Relaxed surfaces of Be6F12SiCl4 (I-43m)

Miller indices refer to the conventional cell with roughly a = 8.7 Å. A slab's termination, or an adsorbate's site, needn't be the most stable one. Unless it was free, the lattice is the bulk crystal's, which may come from another functional.

A (110) slab (12 Be, 8 Cl, 24 F and 2 Si atoms), relaxed in r2SCAN with the first 21 atoms held:
46
Lattice="7.5653 0 0 -2.5218 7.1326 0 0 0 27.7115" pbc="T T F"
F 3.612 1.259 10.857
F -0.017 3.825 10.857
F 2.505 3.542 11.263
Cl 4.375 6.187 11.4
Be 3.783 2.675 11.493
Be 1.261 4.458 11.493
Si 0 0 13.037
Cl 2.005 0 13.037
Cl -0.668 1.891 13.037
F 3.988 2.566 13.037
F 1.09 4.615 13.037
Be 3.783 2.675 14.581
Be 1.261 4.458 14.581
Cl 4.375 6.187 14.674
F 2.505 3.542 14.811
F 3.612 1.259 15.217
F -0.017 3.825 15.217
F 5.026 3.332 15.259
F 1.466 5.849 15.259
Be 3.783 0 16.126
Be -1.261 3.566 16.126
F -0.826 6.036 6.928
Be -1.2 6.147 8.29
F 4.958 7.033 8.514
Be 6.348 0.747 8.882
F 4.965 0.195 9.035
F -1.511 4.76 9.046
F 6.545 2.197 9.184
F -0.151 6.915 9.236
Be 6.297 3.579 9.965
Be 1.157 7.11 9.974
F 1.465 5.854 10.846
F 5.04 3.314 10.851
F -0.09 6.956 16.925
F 4.983 0.233 17.049
F 6.524 2.305 16.968
F -1.509 4.845 17.02
Be -1.368 6.304 17.387
F 7.505 0.009 17.488
Be 6.198 0.975 17.793
Cl 1.475 4.286 18.454
F 6.015 1.162 19.204
Cl -0.958 6.133 19.774
Si 0.67 4.918 20.197
Cl 1.994 6.024 21.217
Cl -0.001 3.36 21.263

A (100) slab (18 Be, 12 Cl, 36 F and 3 Si atoms), relaxed in r2SCAN with the first 29 atoms held:
69
Lattice="8.7356 0 0 0 8.7356 0 0 0 26.8234" pbc="T T F"
Cl 3.21 3.21 11.131
Cl 5.526 5.526 11.131
F 5.622 0.03 11.228
F 8.706 3.113 11.228
F 0.03 5.622 11.228
F 3.113 8.706 11.228
Be 4.368 0 12.157
Be 0 4.368 12.157
F 4.338 1.255 13.086
F 1.255 4.338 13.086
F 7.481 4.398 13.086
F 4.398 7.481 13.086
Cl 7.578 1.158 13.183
Cl 1.158 7.578 13.183
Si 0 0 14.341
Be 4.368 2.184 14.341
F 5.622 3.113 14.311
Be 2.184 4.368 14.341
Be 6.552 4.368 14.341
F 3.113 5.622 14.311
Be 4.368 6.552 14.341
F 3.113 3.113 14.371
F 5.622 5.622 14.371
Cl 1.158 1.158 15.499
Cl 7.578 7.578 15.499
F 4.398 1.255 15.596
F 7.481 4.338 15.596
F 1.255 4.398 15.596
F 4.338 7.481 15.596
F 7.953 4.299 6.663
F 4.299 7.953 6.663
Be 8.449 4.35 7.963
Be 4.35 8.449 7.963
Cl 5.515 3.229 8.73
Cl 3.229 5.515 8.73
F 8.642 5.644 8.747
F 5.644 8.642 8.747
F 3.104 0.098 8.755
F 0.098 3.104 8.755
Si 4.367 4.367 9.937
Be 6.57 0.009 9.995
F 1.215 1.215 10.05
F 7.446 1.292 9.951
Be 8.731 2.168 9.995
Be 0.009 6.57 9.995
F 1.292 7.446 9.951
Be 2.168 8.731 9.995
F 7.525 7.525 10.06
Be 8.733 4.473 16.504
Be 4.473 8.733 16.504
F 5.719 0.01 17.349
F 0.01 5.719 17.349
F 8.73 3.226 17.505
F 3.226 8.73 17.505
Be 1.981 0.043 18.281
Be 0.043 1.981 18.281
Cl 5.534 3.251 18.411
Cl 3.251 5.534 18.411
F 7.666 1.095 18.538
F 1.095 7.666 18.538
F 1.428 1.428 18.584
F 7.332 7.332 18.674
Be 8.631 6.478 18.751
Be 6.478 8.631 18.751
Si 4.386 4.386 19.646
F 5.635 0.147 19.876
F 0.147 5.635 19.876
Cl 3.194 3.194 20.752
Cl 5.529 5.529 20.823

A (411) slab (30 Be, 20 Cl, 60 F and 5 Si atoms), relaxed in r2SCAN with the first 51 atoms held:
115
Lattice="12.354 0 0 -6.177 13.1034 0 0 0 26.074" pbc="T T F"
F 3.955 6.005 10.978
F 8.399 6.005 10.978
F -1.774 10.201 11.099
F 1.774 10.201 11.099
Si 6.177 10.192 11.127
F 2.18 1.235 11.263
F 10.174 1.235 11.263
F -2.222 7.718 11.584
F 2.222 7.718 11.584
Be -1.544 11.647 11.642
Be 1.544 11.647 11.642
Cl 6.177 8.262 11.673
F 0 11.855 11.747
Cl 4.54 3.298 12.095
Cl 7.814 3.298 12.095
Be -3.089 6.552 12.157
Be 3.089 6.552 12.157
F 0 1.229 12.623
Be 1.544 1.456 12.672
Be 10.81 1.456 12.672
F -2.18 5.425 12.744
F 2.18 5.425 12.744
Cl 6.177 11.349 12.765
F -2.222 11.829 13.037
F 2.222 11.829 13.037
F 1.774 2.922 13.158
Si 6.177 2.912 13.186
F 10.58 2.922 13.158
F 3.997 7.059 13.322
F 8.357 7.059 13.322
F 2.222 0.438 13.643
F 10.132 0.438 13.643
Cl 6.177 0.982 13.732
Be -1.544 4.368 13.701
Be 1.544 4.368 13.701
F 0 4.575 13.806
Cl -1.637 9.122 14.154
Cl 1.637 9.122 14.154
Be -3.089 12.375 14.216
Be 3.089 12.375 14.216
F 6.177 7.053 14.682
Be 4.633 7.28 14.731
Be 7.721 7.28 14.731
Cl 6.177 4.07 14.824
F -3.997 11.249 14.803
F 3.997 11.249 14.803
F 2.222 4.549 15.096
F 10.132 4.549 15.096
Si 0 8.736 15.245
F 4.403 8.746 15.217
F 7.951 8.746 15.217
Cl -1.397 6.162 6.886
F -3.371 8.749 7.009
F 4.368 2.801 7.057
F 7.859 2.657 7.193
Cl 1.49 4.587 7.238
Cl -1.336 2.923 7.662
Si -0.411 4.679 7.876
Be -3.11 7.998 8.154
Be 4.715 2.925 8.412
Be 7.654 2.835 8.584
F 8.302 6.904 8.67
F 10.122 0.107 8.992
F 6.099 2.805 9.077
F 4.184 4.373 9.085
F 8.105 4.354 9.109
F -2.108 8.467 9.219
F 2.138 8.486 9.189
F 3.773 1.862 9.378
Be 7.801 5.742 9.542
F 8.364 1.891 9.623
F 6.181 5.899 9.717
Be 4.767 5.478 9.818
Cl -0.411 5.181 9.88
Be 9.275 0.684 9.993
Cl 4.581 10.551 10.013
Cl -4.507 10.585 10.063
Be 3.318 0.897 10.333
Be 1.574 8.737 10.477
Be -1.482 8.714 10.6
F 0.006 8.472 10.684
F -2.134 12.749 10.688
F 2.097 12.742 10.748
F 2.193 12.838 15.38
F -2.236 12.926 15.382
Be 4.758 10.198 15.54
Be -4.587 10.192 15.728
F 3.992 6.277 15.784
F 8.363 6.27 15.755
Be 3.374 4.949 15.911
Cl 0.003 6.794 15.877
F 6.213 10.437 15.891
Be 9.001 4.941 15.966
F -0.037 12.903 16.641
Be -1.519 13.1 16.722
Be 7.721 0.116 16.752
F 7.761 1.707 16.815
Cl -0.014 9.85 16.942
F 3.895 4.002 16.953
F 8.51 4.094 17.043
F -3.858 10.341 17.097
F 4.419 1.55 17.166
Be 4.923 2.915 17.331
Cl 11.173 0.252 17.585
Cl 3.82 10.196 17.713
F -2.255 12.212 17.764
Be 7.826 2.835 17.863
F 6.191 3.341 17.881
F 2.125 12.539 17.898
Be -2.919 10.896 18.155
Si 4.595 11.8 18.808
F 8.345 2.669 19.169
F -2.71 10.268 19.387
Cl 6.394 11.104 19.469
Cl 3.498 12.186 20.429
